Relaxed crystal structures

In2Ge2Te5 (R-3m), relaxed in r2SCAN+rVV10:
{"group": "R-3m", "cell": {"a": 4.135, "c": 58.346}, "sites": [["In", "6c", 0, 0, 0.2995], ["Ge", "6c", 0, 0, 0.4732], ["Te", "3a", 0, 0, 0], ["Te", "6c", 0, 0, 0.115], ["Te", "6c", 0, 0, 0.394]]}

In2Ge2Te5 (P-3m1), relaxed in r2SCAN+rVV10:
{"group": "P-3m1", "cell": {"a": 4.323, "c": 18.079}, "sites": [["Te", "1a", 0, 0, 0], ["Ge", "2d", "1/3", "2/3", 0.0944], ["Te", "2d", "2/3", "1/3", 0.1802], ["In", "2d", "2/3", "1/3", 0.3311], ["Te", "2d", "1/3", "2/3", 0.4061]]}

In2Ge2Te5 (P1), relaxed in r2SCAN+rVV10:
{"group": "P1", "cell": {"a": 7.506, "b": 7.46, "c": 18.017, "alpha": 94.08, "beta": 82.08, "gamma": 119.97}, "sites": [["Te", "1a", 0, 0, 0], ["Te", "1a", 0.3238, 0.6977, 0.0059], ["Te", "1a", 0.6428, 0.3178, 0.0016], ["In", "1a", 0.6297, 0.6624, 0.0664], ["In", "1a", 0.9766, 0.343, 0.0658], ["Te", "1a", 0.269, 0.0164, 0.1909], ["Te", "1a", 0.573, 0.7208, 0.2217], ["Te", "1a", 0.8681, 0.3085, 0.2221], ["In", "1a", 0.9169, 0.7024, 0.2627], ["In", "1a", 0.2292, 0.3308, 0.2645], ["Te", "1a", 0.5096, 0.0305, 0.3979], ["Te", "1a", 0.8047, 0.6338, 0.4194], ["Te", "1a", 0.2081, 0.3322, 0.4229], ["In", "1a", 0.8024, 0.006, 0.4641], ["In", "1a", 0.1749, 0.6898, 0.4644], ["Te", "1a", 0.782, -0.012, 0.6204], ["Te", "1a", 0.116, 0.6527, 0.6216], ["Te", "1a", 0.4562, 0.3222, 0.6084], ["Ge", "1a", 0.1373, 0.0073, 0.6988], ["Ge", "1a", 0.4306, 0.6388, 0.6915], ["Ge", "1a", 0.7209, 0.3009, 0.696], ["Te", "1a", 0.3844, 0.0016, 0.8086], ["Te", "1a", 0.7243, 0.6607, 0.8072], ["Te", "1a", 0.0557, 0.3259, 0.8072], ["Ge", "1a", 0.7301, -0.0076, 0.8922], ["Ge", "1a", 0.0088, 0.6367, 0.889], ["Ge", "1a", 0.3643, 0.3389, 0.8862]]}

In2Ge2Te5 (Imm2), relaxed in r2SCAN+rVV10:
{"group": "Imm2", "cell": {"a": 4.257, "b": 22.607, "c": 6.077}, "sites": [["In", "4d", 0, 0.0865, 0], ["Ge", "4d", 0, 0.2108, 0.3326], ["Te", "2a", 0, 0, 0.6885], ["Te", "4d", 0, 0.2054, 0.7932], ["Te", "4d", 0, 0.3966, 0.7973]]}

In2Ge2Te5 (P1), relaxed in r2SCAN+rVV10:
{"group": "P1", "cell": {"a": 7.434, "b": 9.467, "c": 9.446, "alpha": 72.74, "beta": 83.57, "gamma": 104.73}, "sites": [["Ge", "1a", 0, 0, 0], ["Ge", "1a", 0.7663, 0.7562, 0.0089], ["Ge", "1a", 0.0937, 0.1925, 0.74], ["Ge", "1a", 0.8328, 0.0931, 0.1802], ["In", "1a", 0.3029, 0.9377, 0.0936], ["In", "1a", 0.2064, 0.5479, 0.9129], ["In", "1a", 0.9152, 0.462, 0.3756], ["In", "1a", 0.0234, 0.8532, 0.5411], ["Te", "1a", 0.3774, 0.4264, 0.7241], ["Te", "1a", 0.7006, 0.9146, 0.4568], ["Te", "1a", 0.1133, 0.3227, 0.2049], ["Te", "1a", 0.4867, 0.832, 0.8783], ["Te", "1a", 0.7948, 0.2696, 0.6767], ["Te", "1a", 0.222, 0.7083, 0.3821], ["Te", "1a", 0.5622, 0.2015, 0.1016], ["Te", "1a", 0.8689, 0.6077, 0.8293], ["Te", "1a", 0.2987, 0.0953, 0.5711], ["Te", "1a", 0.6114, 0.5469, 0.2689]]}

In2Ge2Te5 (P1), relaxed in r2SCAN+rVV10:
{"group": "P1", "cell": {"a": 7.507, "b": 7.444, "c": 35.744, "alpha": 87.9, "beta": 94.41, "gamma": 120.25}, "sites": [["Te", "1a", 0, 0, 0], ["Te", "1a", 0.3282, 0.6951, 0.0026], ["Te", "1a", 0.6336, 0.3074, 0.0025], ["In", "1a", 0.6655, 0.6594, 0.0336], ["In", "1a", 0.0072, 0.3429, 0.0328], ["Te", "1a", 0.3646, 0.0123, 0.0952], ["Te", "1a", 0.6857, 0.7179, 0.1114], ["Te", "1a", -0.0229, 0.3026, 0.1111], ["In", "1a", 0.0502, 0.6982, 0.1315], ["In", "1a", 0.3597, 0.3255, 0.1322], ["Te", "1a", 0.7274, 0.023, 0.2019], ["Te", "1a", 0.0266, 0.6224, 0.2101], ["Te", "1a", 0.4336, 0.3237, 0.2112], ["In", "1a", 0.0549, -0.007, 0.2341], ["In", "1a", 0.4197, 0.678, 0.2333], ["Te", "1a", 0.7764, 0.3374, 0.3025], ["Te", "1a", 0.0848, 0.0414, 0.3128], ["Te", "1a", 0.3788, 0.6297, 0.3119], ["In", "1a", 0.4449, 0.0195, 0.3345], ["In", "1a", 0.7586, 0.6539, 0.3353], ["Te", "1a", 0.1249, 0.3498, 0.404], ["Te", "1a", 0.4233, -0.0499, 0.4132], ["Te", "1a", 0.8324, 0.6539, 0.4141], ["In", "1a", 0.8174, 0.0074, 0.4363], ["In", "1a", 0.4529, 0.3233, 0.4365], ["Te", "1a", 0.1742, 0.6574, 0.5045], ["Te", "1a", 0.7771, -0.049, 0.5147], ["Te", "1a", 0.4834, 0.3646, 0.5156], ["In", "1a", 0.1589, -0.0251, 0.5371], ["In", "1a", 0.8414, 0.3397, 0.5368], ["Te", "1a", 0.5511, 0.6618, 0.6103], ["Te", "1a", 0.2166, -0.0059, 0.6158], ["Te", "1a", 0.8849, 0.3291, 0.6158], ["Ge", "1a", 0.5817, -0.0246, 0.6545], ["Ge", "1a", 0.8822, 0.663, 0.6521], ["Ge", "1a", 0.2651, 0.3484, 0.6538], ["Te", "1a", 0.9095, -0.0059, 0.7092], ["Te", "1a", 0.2494, 0.6627, 0.7096], ["Te", "1a", 0.5808, 0.3317, 0.7095], ["Ge", "1a", 0.2867, -0.0033, 0.7514], ["Ge", "1a", 0.6051, 0.6639, 0.7498], ["Ge", "1a", 0.9464, 0.3296, 0.7499], ["Te", "1a", 0.601, -0.0017, 0.8058], ["Te", "1a", 0.9408, 0.6624, 0.8065], ["Te", "1a", 0.2739, 0.3323, 0.8065], ["Ge", "1a", 0.987, -0.0025, 0.8491], ["Ge", "1a", 0.299, 0.6692, 0.8464], ["Ge", "1a", 0.6319, 0.328, 0.8466], ["Te", "1a", 0.2899, -0.0009, 0.904], ["Te", "1a", 0.6346, 0.6666, 0.9032], ["Te", "1a", 0.9668, 0.3317, 0.9032], ["Ge", "1a", 0.6848, -0.0007, 0.9461], ["Ge", "1a", 0.9769, 0.6553, 0.9434], ["Ge", "1a", 0.3224, 0.3444, 0.9434]]}

In2Ge2Te5 (P1), relaxed in r2SCAN+rVV10:
{"group": "P1", "cell": {"a": 7.176, "b": 7.187, "c": 51.419, "alpha": 90.11, "beta": 89.69, "gamma": 119.88}, "sites": [["In", "1a", 0.3333, 0.6667, 0], ["In", "1a", 0.6666, 0.3331, 0], ["Ge", "1a", -0.0011, -0.0002, 0.0231], ["Ge", "1a", 0.001, 0.0002, 0.9762], ["Te", "1a", 0.3444, -0.0002, 0.0366], ["Te", "1a", -0.0017, 0.3453, 0.0366], ["Te", "1a", 0.653, 0.6542, 0.0366], ["Te", "1a", 0.6547, 0, 0.9629], ["Te", "1a", 0.0016, 0.6538, 0.9629], ["Te", "1a", 0.3476, 0.3464, 0.9628], ["In", "1a", 0.3283, 0.6663, 0.1395], ["In", "1a", 0.6616, 0.3326, 0.1395], ["Ge", "1a", -0.0062, -0.0008, 0.1626], ["Ge", "1a", -0.0039, -0.0003, 0.1158], ["Te", "1a", 0.3394, -0.0009, 0.1762], ["Te", "1a", -0.0067, 0.345, 0.1762], ["Te", "1a", 0.6477, 0.6536, 0.1762], ["Te", "1a", 0.6502, -0.0003, 0.1024], ["Te", "1a", -0.0034, 0.6537, 0.1024], ["Te", "1a", 0.3425, 0.3456, 0.1024], ["In", "1a", 0.3232, 0.6656, 0.2791], ["In", "1a", 0.6565, 0.332, 0.2791], ["Ge", "1a", -0.0112, -0.0014, 0.3023], ["Ge", "1a", -0.009, -0.001, 0.2555], ["Te", "1a", 0.3344, -0.0015, 0.3158], ["Te", "1a", -0.0117, 0.3443, 0.3158], ["Te", "1a", 0.6426, 0.6529, 0.3158], ["Te", "1a", 0.6451, -0.0009, 0.2421], ["Te", "1a", -0.0084, 0.653, 0.2421], ["Te", "1a", 0.3375, 0.345, 0.2421], ["In", "1a", 0.3182, 0.665, 0.4188], ["In", "1a", 0.6515, 0.3312, 0.4188], ["Ge", "1a", -0.0163, -0.0021, 0.442], ["Ge", "1a", -0.014, -0.0017, 0.3952], ["Te", "1a", 0.3294, -0.0023, 0.4555], ["Te", "1a", -0.0169, 0.3436, 0.4555], ["Te", "1a", 0.6375, 0.6521, 0.4555], ["Te", "1a", 0.6401, -0.0016, 0.3817], ["Te", "1a", -0.0135, 0.6523, 0.3817], ["Te", "1a", 0.3324, 0.3444, 0.3818], ["In", "1a", 0.3136, 0.6644, 0.5584], ["In", "1a", 0.6461, 0.3307, 0.5583], ["Ge", "1a", -0.0195, -0.0014, 0.5818], ["Ge", "1a", -0.019, -0.0023, 0.535], ["Te", "1a", 0.3274, 0.0005, 0.5953], ["Te", "1a", -0.0172, 0.3471, 0.5951], ["Te", "1a", 0.6329, 0.6502, 0.595], ["Te", "1a", 0.635, -0.0023, 0.5215], ["Te", "1a", -0.0183, 0.6521, 0.5214], ["Te", "1a", 0.3265, 0.3428, 0.5212], ["Te", "1a", 0.6946, 0.006, 0.6556], ["Te", "1a", -0.0044, 0.7091, 0.6598], ["Te", "1a", 0.2613, 0.273, 0.6687], ["In", "1a", 0.3401, 0.6828, 0.6788], ["In", "1a", 0.6682, 0.3359, 0.6789], ["Te", "1a", 0.0292, 1.0064, 0.718], ["Te", "1a", 0.3773, 0.738, 0.7357], ["Te", "1a", 0.6435, 0.3267, 0.7361], ["In", "1a", 0.0318, 0.3299, 0.7477], ["Ge", "1a", 0.7232, 0.7139, 0.7493], ["Ge", "1a", 0.0141, 0.3331, 0.7989], ["Ge", "1a", 0.6772, 0.67, 0.798], ["Te", "1a", 0.3406, 0.0054, 0.7967], ["Ge", "1a", 0.6946, 0.0025, 0.8168], ["Ge", "1a", 0.991, 0.6491, 0.8166], ["Ge", "1a", 0.3451, 0.3554, 0.8177], ["In", "1a", 0.6684, 0.0002, 0.8677], ["In", "1a", 0.0048, 0.6666, 0.8676], ["In", "1a", 0.3431, 0.3361, 0.8686], ["Te", "1a", 0.0029, -0.0004, 0.8958], ["Te", "1a", 0.3369, 0.6691, 0.8964], ["Te", "1a", 0.6745, 0.3342, 0.8966]]}

In2Ge2Te5 (Pm), relaxed in r2SCAN+rVV10:
{"group": "Pm", "cell": {"a": 11.351, "b": 4.235, "c": 7.005, "beta": 76.21}, "sites": [["Ge", "1a", 0.977, 0, 0.094], ["Ge", "1b", 0.0121, 0.5, 0.8976], ["Te", "1a", 0.125, 0, 0.323], ["Te", "1a", 0.7459, 0, 0.2614], ["Te", "1b", 0.8752, 0.5, 0.6585], ["Te", "1b", 0.2439, 0.5, 0.723], ["In", "1a", 0.2961, 0, 0.9713], ["In", "1b", 0.6841, 0.5, -0.0035], ["Te", "1a", 0.5453, 0, 0.8568]]}

In2Ge2Te5 (P312), relaxed in r2SCAN+rVV10:
{"group": "P312", "cell": {"a": 7.178, "c": 38.912}, "sites": [["In", "1a", 0, 0, 0], ["In", "1c", "1/3", "2/3", 0], ["In", "2g", 0, 0, 0.1141], ["In", "2g", 0, 0, 0.227], ["In", "2g", 0, 0, 0.4079], ["In", "2h", "1/3", "2/3", 0.1135], ["In", "2h", "1/3", "2/3", 0.4079], ["Ge", "2h", "1/3", "2/3", 0.2288], ["Ge", "2i", "2/3", "1/3", 0.0317], ["Ge", "2i", "2/3", "1/3", 0.1897], ["Ge", "2i", "2/3", "1/3", 0.2521], ["Ge", "2i", "2/3", "1/3", 0.3766], ["Ge", "2i", "2/3", "1/3", 0.4385], ["Te", "6l", 0.01, 0.3357, 0.0519], ["Te", "6l", 0.0118, 0.3383, 0.2733], ["Te", "6l", 0.0132, 0.3284, 0.8258], ["Te", "6l", 0.0125, 0.3334, 0.4565], ["Te", "6l", 0.0136, 0.3337, 0.641]]}

In2Ge2Te5 (P-31m), relaxed in r2SCAN+rVV10:
{"group": "P-31m", "cell": {"a": 7.244, "c": 37.293}, "sites": [["In", "2c", "1/3", "2/3", 0], ["Ge", "2e", 0, 0, 0.0323], ["Te", "6k", 0.3448, 0, 0.0505], ["In", "4h", "1/3", "2/3", 0.1914], ["Ge", "2e", 0, 0, 0.1595], ["Ge", "2e", 0, 0, 0.224], ["Te", "6k", 0.6556, 0, 0.1409], ["Te", "6k", 0.3455, 0, 0.242], ["Te", "6k", 0.668, 0, 0.3306], ["In", "2e", 0, 0, 0.3721], ["In", "4h", "1/3", "2/3", 0.3713], ["Te", "6k", 0.3342, 0, 0.4209], ["Ge", "6k", 0.3334, 0, 0.4903]]}

In3Ge3Te5 (P1), relaxed in r2SCAN+rVV10:
{"group": "P1", "cell": {"a": 7.298, "b": 7.308, "c": 15.488, "alpha": 90.2, "beta": 90.25, "gamma": 120.07}, "sites": [["Te", "1a", 0.7275, 0.0341, 0], ["Te", "1a", 0.0086, 0.6934, 0.0016], ["Te", "1a", 0.3479, 0.3132, 0.0027], ["In", "1a", 0.3639, 0.681, 0.0616], ["Ge", "1a", 0.6976, 0.3481, 0.0564], ["Te", "1a", 0.0588, 1.0046, 0.2196], ["Te", "1a", 0.3523, 0.7194, 0.2446], ["Te", "1a", 0.6467, 0.2994, 0.2279], ["In", "1a", 0.0215, 0.3229, 0.292], ["In", "1a", 0.7046, 0.6856, 0.2921], ["Ge", "1a", 1.0157, 0.337, 0.4628], ["Ge", "1a", 0.6864, 0.6703, 0.4629], ["Te", "1a", 0.3515, 1.0075, 0.4553], ["Ge", "1a", 0.7036, 1.0041, 0.5233], ["Ge", "1a", 1.0022, 0.6544, 0.5236], ["Ge", "1a", 0.3516, 0.3587, 0.5231], ["In", "1a", 0.6863, 1.0074, 0.6925], ["In", "1a", 0.028, 0.6777, 0.6929], ["In", "1a", 0.3577, 0.3428, 0.6923], ["Te", "1a", 1.0248, 1.0108, 0.7823], ["Te", "1a", 0.3591, 0.6761, 0.7854], ["Te", "1a", 0.6928, 0.3446, 0.7826]]}

In2Ge2Te5 (P21/m), relaxed in r2SCAN+rVV10:
{"group": "P2_1/m", "cell": {"a": 7.526, "b": 4.269, "c": 35.282, "beta": 91.13}, "sites": [["In", "2e", 0.0302, 0.25, 0.3148], ["In", "2e", 0.7386, 0.25, 0.4124], ["In", "2e", 0.7616, 0.25, 0.9997], ["In", "2e", 0.7656, 0.25, 0.584], ["Ge", "2e", 0.079, 0.25, 0.7985], ["Ge", "2e", 0.1228, 0.25, 0.1008], ["Ge", "2e", 0.4117, 0.25, 0.897], ["Ge", "2e", 0.4858, 0.25, 0.198], ["Te", "2e", 0.085, 0.25, 0.9516], ["Te", "2e", 0.0933, 0.25, 0.5472], ["Te", "2e", 0.1068, 0.25, 0.2383], ["Te", "2e", 0.3845, 0.25, 0.7574], ["Te", "2e", 0.4122, 0.25, 0.4529], ["Te", "2e", 0.4153, 0.25, 0.0471], ["Te", "2e", 0.6853, 0.25, 0.3366], ["Te", "2e", 0.7394, 0.25, 0.6619], ["Te", "2e", 0.7328, 0.25, 0.8561], ["Te", "2e", 0.7607, 0.25, 0.1433]]}
